Relaxed structures from a DFT study of interstitial O near the interface of amorphous SiO2 on amorphous InGaZnO4

They can include metastable forms and reference structures, such as a clean host or a free molecule. Learned potentials proposed many of the starting structures, and made any amorphous part.

A periodic cell (Ga40In40O301Si70Zn40, charge -2), relaxed in HSE06:
491
Lattice="11 11 0 -11 11 0 0 0 26.3236" pbc="T T T"
O 7.692 9.943 0.019
O -6.297 10.313 0.045
O -4.164 15.547 0.02
O -3.406 9.965 0.174
O 4.471 10.003 0.187
Si -1.721 10.137 0.151
O 5.707 12.712 0.288
O -4.237 4.307 0.35
O -4.349 12.892 0.403
O 4.358 15.059 0.364
Zn -1.586 1.863 0.544
O 1.51 7.432 0.53
O -6.406 14.762 0.539
O 1.566 18.48 0.543
Zn 0.4 5.793 0.588
O -1.334 11.603 0.552
Zn -2.242 13.216 0.607
Zn 0.384 16.845 0.565
O 2.112 2.466 0.697
Ga -4.77 11.143 0.707
O 2.096 13.431 0.652
O 1.867 10.332 0.776
O -8.902 10.395 0.831
In 5.366 5.828 0.885
Ga 6.709 11.347 0.912
In -5.621 5.83 0.987
O -1.519 17.135 0.952
O -1.469 6.109 1.087
O 6.587 7.506 1.067
O -0.957 20.098 1.104
O -4.367 7.484 1.18
O -1.038 9.08 1.194
O 8.187 11.959 1.702
In -2.433 18.737 1.769
O -1.682 3.394 1.867
Zn 3.013 3.885 1.939
In -2.4 7.647 1.928
Ga 0.91 8.784 1.857
Zn 2.957 14.894 1.865
Ga 0.947 19.787 1.868
In 1.82 12.005 2.142
O 1.034 15.758 2.143
O 1.159 4.791 2.194
Zn 4.382 9.538 2.208
In -9.077 12.003 2.209
O -1.961 14.281 2.188
O 5.955 10.679 2.458
O -4.951 10.789 2.481
O 4.334 5.446 2.662
Zn -6.377 9.392 2.737
O 4.371 16.422 2.75
Ga -0.205 3.672 2.849
O -8.238 8.483 2.847
O 2.718 8.509 2.787
Ga -0.317 14.652 2.857
Zn 7.984 13.388 2.954
O 0.001 7.548 3.102
O -10.24 10.288 3.125
O 0.025 18.548 3.072
O 0.708 10.285 3.155
O 3.422 11.018 3.228
O -5.005 13.863 3.194
O 6.121 13.87 3.238
O 0.443 2.022 3.29
O 0.453 13.065 3.332
O 3.139 13.601 3.329
O -7.484 10.957 3.358
O -7.869 13.553 3.42
Zn -3.138 13.554 3.496
O 8.201 8.664 3.573
Zn 3.732 7.088 3.74
O -2.826 8.594 3.708
Zn 7.462 10.462 3.743
Ga -5.444 15.548 3.775
Ga 5.615 15.51 3.848
Zn 0.83 16.958 3.844
Zn 3.703 18.006 3.776
O -3.938 5.651 3.934
Zn 0.876 5.982 3.86
Zn -3.579 10.344 3.858
In 5.054 12.198 3.866
O -3.963 16.622 3.866
In -5.959 12.225 4.007
Ga 2.259 9.881 4.113
Ga -8.76 9.853 4.152
O -2.44 11.887 4.244
O -5.834 8.245 4.301
O 5.162 8.245 4.287
O 8.576 11.985 4.344
O -0.578 4.563 4.487
O -0.637 15.591 4.475
In -0.355 11.646 4.649
In -0.369 0.691 4.689
Zn 6.863 7.466 4.694
In -1.043 19.227 4.723
In -1.01 8.206 4.791
O 2.465 6.216 4.934
Zn -4.135 7.411 4.899
O 2.405 17.193 4.944
Ga 2.529 13.258 5.035
Ga -8.434 13.242 5.16
In -2.523 4.937 5.326
O -4.817 10.938 5.278
O 6.186 10.99 5.251
O -9.259 11.609 5.398
O 1.735 11.61 5.364
O -6.22 15.606 5.449
In -2.582 16.027 5.352
O 4.786 15.663 5.497
O -3.675 14.226 5.595
O -8.38 9.053 5.723
O 2.581 9.072 5.689
O 4.232 12.913 5.734
O -2.447 18.046 5.746
O -0.425 20.88 5.71
O -2.358 6.957 5.844
O -0.502 9.896 5.761
O 7.269 14.318 5.81
Zn 5.148 9.348 5.906
O -6.74 12.91 5.892
Zn -5.926 9.354 5.975
O 0.216 7.062 6.126
O 0.166 18.079 6.108
O 1.9 3.613 6.243
O 1.863 14.594 6.165
O -0.851 1.94 6.346
Ga 3.174 5.03 6.269
In -3.059 12.299 6.348
In 7.872 12.338 6.332
O -0.887 12.919 6.292
Zn -0.118 14.713 6.278
Ga 3.134 16.001 6.276
Zn -0.092 3.714 6.355
Ga 1.923 7.567 6.51
Ga 1.882 18.555 6.504
Ga -5.334 14.569 6.736
Ga 5.672 14.659 6.817
O -4.743 7.999 6.968
O 6.227 8 7.019
In -9.019 10.53 7.243
In 1.978 10.532 7.213
O -1.542 4.827 7.311
O -1.545 15.86 7.266
Ga 4.484 12.005 7.352
O 3 6.408 7.459
Ga -0.999 6.673 7.493
O 4.289 10.193 7.498
O -2.838 10.599 7.523
O 8.165 10.586 7.451
O 2.955 17.397 7.451
Ga -0.967 17.686 7.523
Zn -0.964 9.889 7.639
O -6.742 10.189 7.556
Ga -6.491 12.012 7.623
O -4.863 12.879 7.593
Zn -0.978 20.9 7.566
O 6.039 12.891 7.652
O -4.408 15.944 7.697
O -4.459 5.004 7.848
Ga -3.463 8.912 7.893
Ga 7.534 8.913 7.878
O -6.989 14.92 7.9
O 3.963 14.928 7.889
O 2.803 12.279 8.105
O 1.632 8.678 8.195
O -8.247 12.294 8.174
O -1.775 19.182 8.246
O 1.604 19.665 8.2
Zn -0.666 1.702 8.334
O -1.78 8.181 8.27
Zn -0.62 12.714 8.305
Zn 5.725 6.685 8.399
O -2.499 13.274 8.436
Ga 2.408 3.056 8.453
Zn -5.262 6.714 8.458
O -10.693 11.026 8.451
O 0.333 11.044 8.451
O 8.445 13.256 8.453
Ga 2.421 14.008 8.474
Ga -3.023 4.06 8.602
Ga -3.019 15.067 8.584
O 0.579 3.304 8.739
O 0.592 14.294 8.722
O 0.35 6.227 8.802
O 0.357 17.214 8.816
In 2.297 7.001 9.401
Ga -4.173 12.506 9.377
Ga 6.731 12.508 9.426
In 2.306 17.996 9.398
O -6.644 7.672 9.521
O 4.357 7.681 9.525
O -4.162 9.131 9.6
O 6.851 9.155 9.591
In 4.741 9.669 9.624
Ga -0.21 4.725 9.65
In -6.256 9.658 9.683
O -5.957 11.744 9.666
Ga -0.195 15.703 9.654
O 5.038 11.698 9.849
Zn -6.153 15.12 9.803
Zn 4.832 15.128 9.803
O -4.361 14.322 9.928
O -2.031 15.888 9.929
O -2.044 4.888 9.959
Zn 0.966 9.674 9.984
O 6.608 14.328 9.967
Zn 0.923 20.652 9.961
O -7.864 14.041 10.252
O 3.133 14.017 10.258
O -4.689 17.155 10.436
O -4.679 6.204 10.501
O 3.509 5.585 10.564
O 3.513 16.576 10.579
O -8.129 10.145 10.745
O 2.85 10.132 10.761
O -0.676 10.344 10.842
O -3.316 11.733 10.814
O 7.69 11.769 10.832
In -2.639 9.696 10.87
In 8.339 9.749 10.859
O 10.315 10.347 10.851
In -7.821 12.142 10.992
In 3.241 12.121 11.04
O 1.402 8.001 11.109
O 1.405 19.008 11.105
Ga -3.045 5.852 11.242
Ga -3.052 16.835 11.213
O 0.551 4.981 11.323
Ga 4.793 6.763 11.309
O 0.557 15.964 11.324
O -1.202 2.511 11.447
Ga -6.214 6.748 11.354
O -1.198 13.496 11.445
Zn 2.39 4.308 11.518
Zn 2.395 15.282 11.528
O -1.985 7.281 11.679
O -1.986 18.24 11.681
Ga -0.391 0.897 11.836
Ga -0.373 11.886 11.841
In -3.232 13.668 11.783
In 7.763 13.691 11.791
O 1.309 1.578 11.991
O 1.325 12.572 12.008
O -6.259 8.488 12.1
O 4.752 8.469 12.114
In 0.143 17.895 12.339
In 0.15 6.905 12.351
O -5.237 13.488 12.361
O 5.759 13.506 12.403
Zn -0.401 3.835 12.618
O -3.374 4.645 12.597
Zn -0.397 14.822 12.622
O -3.381 15.629 12.569
In -8.302 8.918 12.726
In 2.712 8.916 12.723
O -3.431 9.486 12.777
O 7.575 9.482 12.77
O 4.587 5.7 13.075
O -7.358 12.142 13.067
O 3.648 12.139 13.12
O 4.58 16.706 13.098
O 2.211 6.854 13.4
O -1.042 11.03 13.406
O 9.957 11.041 13.404
O 2.202 17.852 13.392
O 2.476 4.17 13.455
Zn -2.475 7.921 13.52
Ga -5.238 9.201 13.544
Ga 5.771 9.198 13.543
O 2.475 15.163 13.467
Zn -2.475 18.915 13.502
O -0.755 5.491 13.648
Si -5.849 12.543 13.551
Si 5.162 12.541 13.588
O -0.584 8.373 13.711
O -5.05 11.13 13.698
O 5.965 11.128 13.698
Zn -3.068 11.204 13.677
Zn 7.938 11.21 13.67
O -0.738 16.479 13.653
O -0.583 19.376 13.687
O -9.616 10.118 13.78
O 1.39 10.111 13.785
Si 3.143 5.619 13.898
In -5.011 15.234 13.885
In 5.989 15.224 13.904
Si 3.128 16.618 13.908
In 1.937 2.062 13.988
In 1.931 13.048 14.013
O -2.748 13.083 13.986
O 8.262 13.09 13.995
Si -0.156 20.864 14.142
O -0.108 2.684 14.159
Si -0.148 9.864 14.154
O -0.118 13.671 14.164
O -4.285 7.804 14.436
O 6.729 7.814 14.45
O -6.9 9.214 14.541
O 4.112 9.226 14.547
O 5.173 13.543 14.825
O -5.852 13.556 14.782
Si -1.506 2.527 14.972
Si -1.521 13.525 14.969
Si -1.224 5.431 15.189
Si -1.221 16.423 15.19
O -2.314 6.624 15.449
O -2.3 17.623 15.446
O -1.892 4.004 15.536
O -4.638 5.337 15.519
O 3.447 5.632 15.487
O -1.908 15.002 15.525
O -4.623 16.338 15.506
O 3.413 16.644 15.5
Si -3.957 6.745 15.64
Si -3.942 17.745 15.643
O -0.652 10.009 15.705
O -0.67 20.995 15.69
O -8.859 12.986 15.958
O 2.101 12.975 15.991
O 0.073 5.645 16.111
Si -6.93 9.677 16.103
Si 4.088 9.7 16.105
O 0.069 16.615 16.126
O -1.263 1.516 16.206
O -1.295 12.521 16.211
O -5.616 10.587 16.324
O 5.383 10.64 16.312
O -8.245 10.492 16.533
O 2.764 10.495 16.549
O -3.108 10.737 16.546
O 7.895 10.771 16.555
Si -1.504 10.986 16.662
Si 9.504 10.983 16.66
Si 3.625 5.125 17.017
Si 3.604 16.116 17.021
O -4.323 7.4 17.068
O 6.706 7.387 17.083
O -6.763 8.439 17.112
O 4.287 8.471 17.119
Si -8.512 11.987 17.137
O -6.578 14.744 17.087
O 4.397 14.736 17.059
Si 2.48 11.981 17.166
Si -4.493 11.171 17.298
Si 6.506 11.207 17.298
O -4.675 12.773 17.428
O 6.319 12.805 17.461
O 2.125 4.967 17.631
Si 0.591 5.471 17.614
Si 0.591 16.473 17.631
O 2.114 15.941 17.653
Si -5.719 7.486 17.887
Si 5.311 7.502 17.898
O 4.488 6.122 17.964
O -7.201 12.411 18.005
O 3.787 12.427 18.029
Si -6.029 13.518 17.95
Si 4.954 13.542 17.963
O 4.478 17.098 17.972
O -1.05 10.73 18.178
O 9.982 10.703 18.167
O -9.711 11.933 18.216
O 0.549 17.97 18.249
O 0.504 6.946 18.281
O 1.291 11.897 18.259
O -0.382 4.471 18.436
O -0.391 15.505 18.485
O -4.578 10.538 18.788
O 6.416 10.55 18.772
Si -0.056 0.676 19.034
Si -0.07 11.67 19.059
O -0.939 2.012 19.237
O -5.263 8.063 19.338
O -0.905 13.034 19.287
O 5.759 8.084 19.353
O -5.658 14.058 19.436
O 5.3 14.137 19.43
O 2.522 8.078 19.582
O 2.572 19.045 19.619
Si -0.674 3.52 19.708
Si 1.095 7.326 19.718
Si 1.105 18.363 19.698
Si -0.649 14.543 19.758
Si -5.176 9.579 19.936
Si 5.817 9.615 19.935
O 4.266 9.917 20.314
O 3.078 3.93 20.432
O -6.711 9.905 20.355
O 0.115 19.41 20.417
O 0.1 8.328 20.501
O -10.694 11.029 20.458
O 0.231 10.973 20.472
O 3.118 15.11 20.532
O -1.909 4.055 20.61
O 1.317 5.968 20.552
O 1.229 17.02 20.57
O 0.621 3.452 20.656
O 0.661 14.493 20.691
Si -6.342 14.797 20.677
Si 4.697 14.867 20.717
O -1.901 15.062 20.663
Si 3.256 8.784 20.847
O 5.187 5.316 20.861
Si -7.712 8.76 20.889
O 5.332 16.345 20.947
Si 1.732 4.509 21.08
Si 1.721 15.602 21.135
O -4.338 9.733 21.298
Si 0.54 9.656 21.333
O 6.63 9.867 21.294
Si 0.563 20.693 21.308
O 3.952 7.605 21.715
O -8.88 9.5 21.726
O 2.11 9.528 21.704
O -6.982 7.605 21.768
O 4.942 13.947 22.016
O -6.081 13.96 22.03
Si 4.92 6.364 22.06
Si -2.213 3.962 22.2
Si -6.017 6.364 22.156
Si -2.238 14.909 22.239
O 6.369 6.939 22.397
O -3.498 13.937 22.46
O 7.523 14.007 22.451
O 1.862 4.641 22.673
O -4.622 6.951 22.666
O -0.25 9.728 22.709
O 1.787 15.782 22.728
O -2.203 18.927 22.661
O -0.279 20.747 22.656
O -2.507 5.424 22.812
Si -4.287 10.332 22.82
Si 6.672 10.377 22.852
O -4.984 11.79 22.91
O -0.892 3.45 22.974
O 6.092 11.875 23.048
Si -4.925 13.389 22.994
Si 6.108 13.48 23.032
O -0.911 14.397 22.997
O -2.59 16.336 22.95
O -2.207 8.004 23.078
O -2.706 10.585 23.1
O 8.261 10.466 23.189
Si -3.247 17.814 23.168
O 4.283 5.525 23.313
O 4.268 16.477 23.327
Si -1.646 20.295 23.342
Si -3.188 6.76 23.369
Si -1.618 9.46 23.475
O 5.911 9.361 23.819
Si 2.857 4.976 23.884
O -4.93 9.366 23.914
Si 2.844 15.963 23.924
O -5.217 13.902 24.504
O 5.827 14.159 24.475
Si -0.527 3.418 24.552
Si -0.53 14.425 24.575
O 2.864 14.495 24.635
O 2.958 3.607 24.748
O 2.244 6.216 24.734
O 0.694 2.382 24.766
O 0.587 13.286 24.827
O -3.495 17.891 24.768
O 2.369 17.216 24.854
O -1.365 19.991 24.893
O -3.449 6.639 24.973
O 2.626 8.96 25.003
O -1.278 9.558 25.035
O -8.202 9.033 25.074
O 2.801 11.748 25.094
O -8.104 11.859 25.098
O -0.177 15.906 25.17
O -1.93 3.014 25.3
O -0.256 4.864 25.263
O -1.975 14.196 25.31
Si 2.18 2.316 25.402
Si 2.122 13.227 25.367
In -4.778 8.367 25.642
In -2.363 16.31 25.629
Si 2.658 7.472 25.676
In 6.049 8.582 25.662
Si 2.759 18.531 25.735
Si 2.97 10.307 25.883
Si -7.888 10.432 25.888
O 10.12 11.349 26.018
In -2.386 4.939 26.062
O 4.218 7.191 26.108
Si -5.095 14.218 26.086
Si 5.645 14.212 26.095
O -6.677 7.3 26.191
Si 9.403 9.966 26.184
